Relaxed structures: Fm-3m NaCl(100) on Fm-3m MgS(100)

8 cells of NaCl(100) on 9 of MgS(100), with [010] along [011]; the film is strained by −1.0% and −1.0% in the plane and +0.6% along its normal. The learned potential PET-MAD placed the film on the substrate, for up to three pairs of terminations. DFT then relaxed up to 6 Å on each side of the interface, with the rest of the substrate held and the rest of the film rigid, and the same atoms of each slab alone.

The interface (56 Cl, 63 Mg, 56 Na and 63 S atoms), relaxed in r2SCAN+rVV10:
238
Lattice="10.9889 0 0 0 10.9889 0 0 0 50.4" pbc="T T F"
S 1.83 1.828 7.315
S 5.493 1.828 7.315
S 9.156 1.828 7.315
S 1.83 5.491 7.315
S 5.493 5.491 7.315
S 9.156 5.491 7.315
S 1.83 9.153 7.315
S 5.493 9.153 7.315
S 9.156 9.153 7.315
Mg 3.66 -0.001 7.499
Mg 7.323 -0.001 7.499
Mg 10.986 -0.001 7.499
Mg 3.66 3.662 7.499
Mg 7.323 3.662 7.499
Mg 10.986 3.662 7.499
Mg 3.66 7.325 7.499
Mg 7.323 7.325 7.499
Mg 10.986 7.325 7.499
Mg 1.831 1.831 9.927
Mg 5.494 1.831 9.927
Mg 9.157 1.831 9.927
Mg 1.831 5.494 9.927
Mg 5.494 5.494 9.927
Mg 9.157 5.494 9.927
Mg 1.831 9.156 9.927
Mg 5.494 9.156 9.927
Mg 9.157 9.156 9.927
S -0.001 3.66 10.007
S 3.662 3.66 10.007
S 7.325 3.66 10.007
S -0.001 7.323 10.007
S 3.662 7.323 10.007
S 7.325 7.323 10.007
S -0.001 10.986 10.007
S 3.662 10.986 10.007
S 7.325 10.986 10.007
Mg 0 0 12.571
Mg 3.663 0 12.571
Mg 7.326 0 12.571
S 1.831 1.831 12.571
S 5.494 1.831 12.571
S 9.157 1.831 12.571
Mg 0 3.663 12.571
Mg 3.663 3.663 12.571
Mg 7.326 3.663 12.571
S 1.831 5.494 12.571
S 5.494 5.494 12.571
S 9.157 5.494 12.571
Mg 0 7.326 12.571
Mg 3.663 7.326 12.571
Mg 7.326 7.326 12.571
S 1.831 9.157 12.571
S 5.494 9.157 12.571
S 9.157 9.157 12.571
S 0 0 15.161
S 3.663 0 15.161
S 7.326 0 15.161
Mg 1.831 1.831 15.161
Mg 5.494 1.831 15.161
Mg 9.157 1.831 15.161
S 0 3.663 15.161
S 3.663 3.663 15.161
S 7.326 3.663 15.161
Mg 1.831 5.494 15.161
Mg 5.494 5.494 15.161
Mg 9.157 5.494 15.161
S 0 7.326 15.161
S 3.663 7.326 15.161
S 7.326 7.326 15.161
Mg 1.831 9.157 15.161
Mg 5.494 9.157 15.161
Mg 9.157 9.157 15.161
Mg 0 0 17.751
Mg 3.663 0 17.751
Mg 7.326 0 17.751
S 1.831 1.831 17.751
S 5.494 1.831 17.751
S 9.157 1.831 17.751
Mg 0 3.663 17.751
Mg 3.663 3.663 17.751
Mg 7.326 3.663 17.751
S 1.831 5.494 17.751
S 5.494 5.494 17.751
S 9.157 5.494 17.751
Mg 0 7.326 17.751
Mg 3.663 7.326 17.751
Mg 7.326 7.326 17.751
S 1.831 9.157 17.751
S 5.494 9.157 17.751
S 9.157 9.157 17.751
S 0.007 0.009 20.326
S 7.32 0.009 20.326
S 7.344 3.664 20.321
S 10.972 3.664 20.321
S 0.008 7.321 20.326
S 3.664 7.346 20.321
S 7.319 7.321 20.326
S 3.664 10.972 20.321
Mg 9.158 1.816 20.374
Mg 1.852 1.852 20.385
Mg 5.476 1.852 20.385
S 3.663 3.666 20.357
Mg 1.85 5.478 20.385
Mg 5.477 5.478 20.385
Mg 9.158 5.514 20.375
Mg 1.814 9.16 20.375
Mg 5.513 9.159 20.374
Mg 9.158 9.158 20.379
Mg 0.011 0.014 22.834
Mg 7.317 0.014 22.834
Mg 7.341 3.666 22.789
Mg 10.977 3.665 22.789
Mg 0.013 7.318 22.838
Mg 3.664 7.342 22.788
Mg 7.316 7.318 22.837
Mg 3.664 10.978 22.792
S 1.832 1.833 22.979
S 5.497 1.833 22.979
S 9.158 1.82 23.048
S 1.83 5.499 22.979
S 5.498 5.499 22.979
S 9.159 5.511 23.041
S 1.819 9.16 23.045
S 5.51 9.161 23.046
S 9.159 9.159 22.951
Mg 3.664 3.668 23.063
Cl 3.658 3.699 25.809
Cl 0.888 0.937 26.308
Cl 6.427 0.936 26.309
Na 3.658 0.963 26.328
Na 9.152 0.977 26.272
Na 0.914 3.708 26.327
Na 6.399 3.707 26.322
Cl 9.151 3.706 26.322
Na 3.658 6.448 26.329
Na 9.152 6.44 26.284
Cl 0.887 6.477 26.297
Cl 6.428 6.477 26.297
Na 0.925 9.2 26.276
Cl 3.656 9.202 26.323
Na 6.387 9.2 26.269
Cl 9.151 9.204 26.419
Na 0.89 0.94 29.074
Na 6.42 0.941 29.074
Cl 3.654 0.993 29.076
Cl 9.149 0.976 29.117
Cl 0.942 3.707 29.074
Na 3.655 3.704 29.137
Cl 6.367 3.707 29.072
Na 9.148 3.705 29.076
Cl 3.655 6.417 29.073
Cl 9.149 6.437 29.116
Na 0.89 6.47 29.072
Na 6.42 6.471 29.071
Cl 0.923 9.198 29.116
Na 3.655 9.201 29.078
Cl 6.385 9.199 29.115
Na 9.148 9.203 29.107
Cl 0.907 0.959 31.889
Na 3.655 0.959 31.889
Cl 6.402 0.959 31.889
Na 9.149 0.959 31.889
Na 0.907 3.706 31.889
Cl 3.655 3.706 31.889
Na 6.402 3.706 31.889
Cl 9.149 3.706 31.889
Cl 0.907 6.453 31.889
Na 3.655 6.453 31.889
Cl 6.402 6.453 31.889
Na 9.149 6.453 31.889
Na 0.907 9.2 31.889
Cl 3.655 9.2 31.889
Na 6.402 9.2 31.889
Cl 9.149 9.2 31.889
Na 0.907 0.959 34.682
Cl 3.655 0.959 34.682
Na 6.402 0.959 34.682
Cl 9.149 0.959 34.682
Cl 0.907 3.706 34.682
Na 3.655 3.706 34.682
Cl 6.402 3.706 34.682
Na 9.149 3.706 34.682
Na 0.907 6.453 34.682
Cl 3.655 6.453 34.682
Na 6.402 6.453 34.682
Cl 9.149 6.453 34.682
Cl 0.907 9.2 34.682
Na 3.655 9.2 34.682
Cl 6.402 9.2 34.682
Na 9.149 9.2 34.682
Cl 0.907 0.959 37.476
Na 3.655 0.959 37.476
Cl 6.402 0.959 37.476
Na 9.149 0.959 37.476
Na 0.907 3.706 37.476
Cl 3.655 3.706 37.476
Na 6.402 3.706 37.476
Cl 9.149 3.706 37.476
Cl 0.907 6.453 37.476
Na 3.655 6.453 37.476
Cl 6.402 6.453 37.476
Na 9.149 6.453 37.476
Na 0.907 9.2 37.476
Cl 3.655 9.2 37.476
Na 6.402 9.2 37.476
Cl 9.149 9.2 37.476
Na 0.919 0.966 40.286
Cl 3.659 0.96 40.255
Na 6.414 0.966 40.286
Cl 9.154 0.96 40.255
Cl 0.912 3.707 40.255
Na 3.667 3.713 40.286
Cl 6.406 3.707 40.255
Na 9.161 3.713 40.286
Na 0.919 6.46 40.286
Cl 3.659 6.455 40.255
Na 6.414 6.46 40.286
Cl 9.154 6.455 40.255
Cl 0.912 9.202 40.255
Na 3.667 9.207 40.286
Cl 6.406 9.202 40.255
Na 9.161 9.207 40.286
Na 3.66 0.961 43.005
Na 9.154 0.961 43.005
Na 0.912 3.708 43.005
Na 6.407 3.708 43.005
Na 3.66 6.456 43.005
Na 9.154 6.456 43.005
Na 0.912 9.203 43.005
Na 6.407 9.203 43.005
Cl 0.912 0.96 43.114
Cl 6.407 0.96 43.114
Cl 3.66 3.707 43.114
Cl 9.154 3.707 43.114
Cl 0.912 6.454 43.114
Cl 6.407 6.454 43.114
Cl 3.66 9.201 43.114
Cl 9.154 9.201 43.114

The strained slab of Fm-3m NaCl(100) alone (56 Cl and 56 Na atoms), relaxed in r2SCAN+rVV10:
112
Lattice="10.9889 0 0 0 10.9889 0 0 0 30.24" pbc="T T F"
Cl 0.912 0.96 6.693
Cl 6.408 0.962 6.692
Cl 3.661 3.707 6.694
Cl 9.155 3.707 6.695
Cl 0.913 6.455 6.691
Cl 6.406 6.455 6.695
Cl 3.659 9.203 6.695
Cl 9.154 9.204 6.696
Na 3.661 0.962 6.804
Na 9.154 0.964 6.805
Na 0.912 3.708 6.806
Na 6.408 3.708 6.804
Na 3.661 6.457 6.807
Na 9.153 6.455 6.803
Na 0.912 9.203 6.805
Na 6.405 9.204 6.805
Na 0.909 0.961 9.507
Cl 3.657 0.961 9.544
Na 6.404 0.96 9.509
Cl 9.151 0.96 9.547
Cl 0.909 3.707 9.545
Na 3.656 3.708 9.508
Cl 6.405 3.707 9.548
Na 9.153 3.708 9.511
Na 0.91 6.454 9.505
Cl 3.656 6.453 9.546
Na 6.403 6.455 9.51
Cl 9.15 6.455 9.544
Cl 0.91 9.201 9.547
Na 3.657 9.202 9.514
Cl 6.402 9.202 9.546
Na 9.151 9.203 9.506
Cl 0.906 0.959 12.324
Na 3.653 0.959 12.324
Cl 6.4 0.959 12.324
Na 9.148 0.959 12.324
Na 0.906 3.706 12.324
Cl 3.653 3.706 12.324
Na 6.4 3.706 12.324
Cl 9.148 3.706 12.324
Cl 0.906 6.453 12.324
Na 3.653 6.453 12.324
Cl 6.4 6.453 12.324
Na 9.148 6.453 12.324
Na 0.906 9.2 12.324
Cl 3.653 9.2 12.324
Na 6.4 9.2 12.324
Cl 9.148 9.2 12.324
Na 0.906 0.959 15.117
Cl 3.653 0.959 15.117
Na 6.4 0.959 15.117
Cl 9.148 0.959 15.117
Cl 0.906 3.706 15.117
Na 3.653 3.706 15.117
Cl 6.4 3.706 15.117
Na 9.148 3.706 15.117
Na 0.906 6.453 15.117
Cl 3.653 6.453 15.117
Na 6.4 6.453 15.117
Cl 9.148 6.453 15.117
Cl 0.906 9.2 15.117
Na 3.653 9.2 15.117
Cl 6.4 9.2 15.117
Na 9.148 9.2 15.117
Cl 0.906 0.959 17.911
Na 3.653 0.959 17.911
Cl 6.4 0.959 17.911
Na 9.148 0.959 17.911
Na 0.906 3.706 17.911
Cl 3.653 3.706 17.911
Na 6.4 3.706 17.911
Cl 9.148 3.706 17.911
Cl 0.906 6.453 17.911
Na 3.653 6.453 17.911
Cl 6.4 6.453 17.911
Na 9.148 6.453 17.911
Na 0.906 9.2 17.911
Cl 3.653 9.2 17.911
Na 6.4 9.2 17.911
Cl 9.148 9.2 17.911
Na 0.918 0.965 20.721
Cl 3.658 0.96 20.69
Na 6.412 0.965 20.721
Cl 9.152 0.96 20.69
Cl 0.911 3.707 20.69
Na 3.665 3.713 20.721
Cl 6.405 3.707 20.69
Na 9.16 3.713 20.721
Na 0.918 6.46 20.721
Cl 3.658 6.454 20.69
Na 6.412 6.46 20.721
Cl 9.152 6.454 20.69
Cl 0.911 9.202 20.69
Na 3.665 9.207 20.721
Cl 6.405 9.202 20.69
Na 9.16 9.207 20.721
Na 3.658 0.961 23.44
Na 9.153 0.961 23.44
Na 0.911 3.708 23.44
Na 6.406 3.708 23.44
Na 3.658 6.455 23.44
Na 9.153 6.455 23.44
Na 0.911 9.203 23.44
Na 6.406 9.203 23.44
Cl 0.911 0.959 23.549
Cl 6.405 0.959 23.549
Cl 3.658 3.707 23.549
Cl 9.153 3.707 23.549
Cl 0.911 6.454 23.549
Cl 6.405 6.454 23.549
Cl 3.658 9.201 23.549
Cl 9.153 9.201 23.549
